Relaxed surfaces of Mo5GeB2 (I4/mcm)

Miller indices refer to the conventional cell with roughly a = 6.1 Å, c = 11.2 Å. A slab's termination, or an adsorbate's site, needn't be the most stable one. Unless it was free, the lattice is the bulk crystal's, which may come from another functional.

A (112) slab with CO added as an adsorbate (12 B, 1 C, 6 Ge, 30 Mo and 1 O atoms), relaxed in r2SCAN with the first 32 atoms held:
50
Lattice="7.0394 0 0 0 8.5839 0 0 0 24.1075" pbc="T T F"
Ge 4.837 4.324 6.109
Ge 4.837 8.552 6.109
B 1.327 1.26 6.341
B 1.327 3.032 6.341
Mo 3.394 2.146 6.406
Mo 6.277 2.146 6.612
B 0.717 6.438 7.149
Mo 2.474 4.971 7.185
Mo 2.474 7.905 7.185
Mo 5.307 6.438 7.582
Mo 7.015 4.338 7.772
Mo 7.015 8.538 7.772
Mo 1.657 2.146 8.405
Mo 4.508 0.743 8.655
Mo 4.508 3.549 8.655
B 6.361 2.146 8.835
Mo 0.745 6.438 9.442
Ge 2.211 0 9.607
Ge 2.211 4.292 9.607
B 5.731 5.375 9.607
B 5.731 7.501 9.607
Mo 3.678 6.438 9.771
B 5.083 2.146 10.449
Mo 6.942 0.764 10.538
Mo 6.942 3.528 10.538
Mo 2.747 2.146 10.982
Mo 4.423 0 11.308
Mo 4.423 4.292 11.308
Mo 6.099 6.438 11.633
Mo 1.904 5.056 12.077
Mo 1.904 7.82 12.077
B 3.763 6.438 12.166
Mo 5.199 2.162 12.803
B 3.126 1.069 12.989
B 3.116 3.23 13.001
Ge 6.626 4.35 13.021
Ge 6.622 8.556 13.004
Mo 1.07 2.148 13.111
Mo 4.227 5.036 13.934
Mo 4.232 7.837 13.929
B 2.445 6.434 14.147
Mo 0.182 6.469 14.423
Mo 1.846 0.046 14.663
Mo 1.806 4.25 14.663
Mo 3.56 2.134 14.944
Mo 6.245 0.917 15.342
Mo 6.213 3.321 15.273
B 1.166 2.151 15.436
C 6.712 7.349 16.098
O 6.367 8.078 17.023

A (112) slab with CO added as an adsorbate (12 B, 1 C, 6 Ge, 30 Mo and 1 O atoms), relaxed in r2SCAN with the first 32 atoms held:
50
Lattice="7.0394 0 0 0 8.5839 0 0 0 24.1075" pbc="T T F"
Ge 4.837 4.324 6.109
Ge 4.837 8.552 6.109
B 1.327 1.26 6.341
B 1.327 3.032 6.341
Mo 3.394 2.146 6.406
Mo 6.277 2.146 6.612
B 0.717 6.438 7.149
Mo 2.474 4.971 7.185
Mo 2.474 7.905 7.185
Mo 5.307 6.438 7.582
Mo 7.015 4.338 7.772
Mo 7.015 8.538 7.772
Mo 1.657 2.146 8.405
Mo 4.508 0.743 8.655
Mo 4.508 3.549 8.655
B 6.361 2.146 8.835
Mo 0.745 6.438 9.442
Ge 2.211 0 9.607
Ge 2.211 4.292 9.607
B 5.731 5.375 9.607
B 5.731 7.501 9.607
Mo 3.678 6.438 9.771
B 5.083 2.146 10.449
Mo 6.942 0.764 10.538
Mo 6.942 3.528 10.538
Mo 2.747 2.146 10.982
Mo 4.423 0 11.308
Mo 4.423 4.292 11.308
Mo 6.099 6.438 11.633
Mo 1.904 5.056 12.077
Mo 1.904 7.82 12.077
B 3.763 6.438 12.166
Mo 5.202 2.14 12.814
B 3.119 1.072 12.994
B 3.116 3.224 13.006
Ge 6.645 4.302 13.048
Ge 6.615 8.54 13.013
Mo 1.089 2.146 13.131
Mo 4.283 5.063 13.928
Mo 4.224 7.858 13.924
B 2.493 6.417 14.097
Mo 0.293 6.416 14.267
Mo 1.765 8.571 14.666
Mo 1.834 4.238 14.78
Mo 3.479 2.082 14.97
Mo 6.239 1.006 15.254
Mo 6.123 3.361 15.405
B 1.161 2.141 15.459
C 4.006 4.033 15.736
O 4.688 3.873 16.841

A (112) slab (12 B, 6 Ge and 30 Mo atoms), relaxed in HSE06+D4 with the first 32 atoms held:
48
Lattice="7.0394 0 0 0 8.5839 0 0 0 24.1075" pbc="T T F"
Ge 4.837 4.324 6.109
Ge 4.837 8.552 6.109
B 1.327 1.26 6.341
B 1.327 3.032 6.341
Mo 3.394 2.146 6.406
Mo 6.277 2.146 6.612
B 0.717 6.438 7.149
Mo 2.474 4.971 7.185
Mo 2.474 7.905 7.185
Mo 5.307 6.438 7.582
Mo 7.015 4.338 7.772
Mo 7.015 8.538 7.772
Mo 1.657 2.146 8.405
Mo 4.508 0.743 8.655
Mo 4.508 3.549 8.655
B 6.361 2.146 8.835
Mo 0.745 6.438 9.442
Ge 2.211 0 9.607
Ge 2.211 4.292 9.607
B 5.731 5.375 9.607
B 5.731 7.501 9.607
Mo 3.678 6.438 9.771
B 5.083 2.146 10.449
Mo 6.942 0.764 10.538
Mo 6.942 3.528 10.538
Mo 2.747 2.146 10.982
Mo 4.423 0 11.308
Mo 4.423 4.292 11.308
Mo 6.099 6.438 11.633
Mo 1.904 5.056 12.077
Mo 1.904 7.82 12.077
B 3.763 6.438 12.166
Mo 5.2 2.146 12.781
B 3.117 1.057 12.973
B 3.117 3.235 12.973
Ge 6.615 4.337 12.981
Ge 6.615 8.539 12.981
Mo 1.071 2.146 13.055
Mo 4.222 5.024 13.881
Mo 4.222 7.852 13.881
Mo 0.32 6.438 14.222
B 2.499 6.438 14.162
Mo 1.797 0.023 14.61
Mo 1.797 4.268 14.61
Mo 3.53 2.146 14.885
Mo 6.218 1.013 15.221
Mo 6.218 3.279 15.221
B 1.174 2.146 15.37
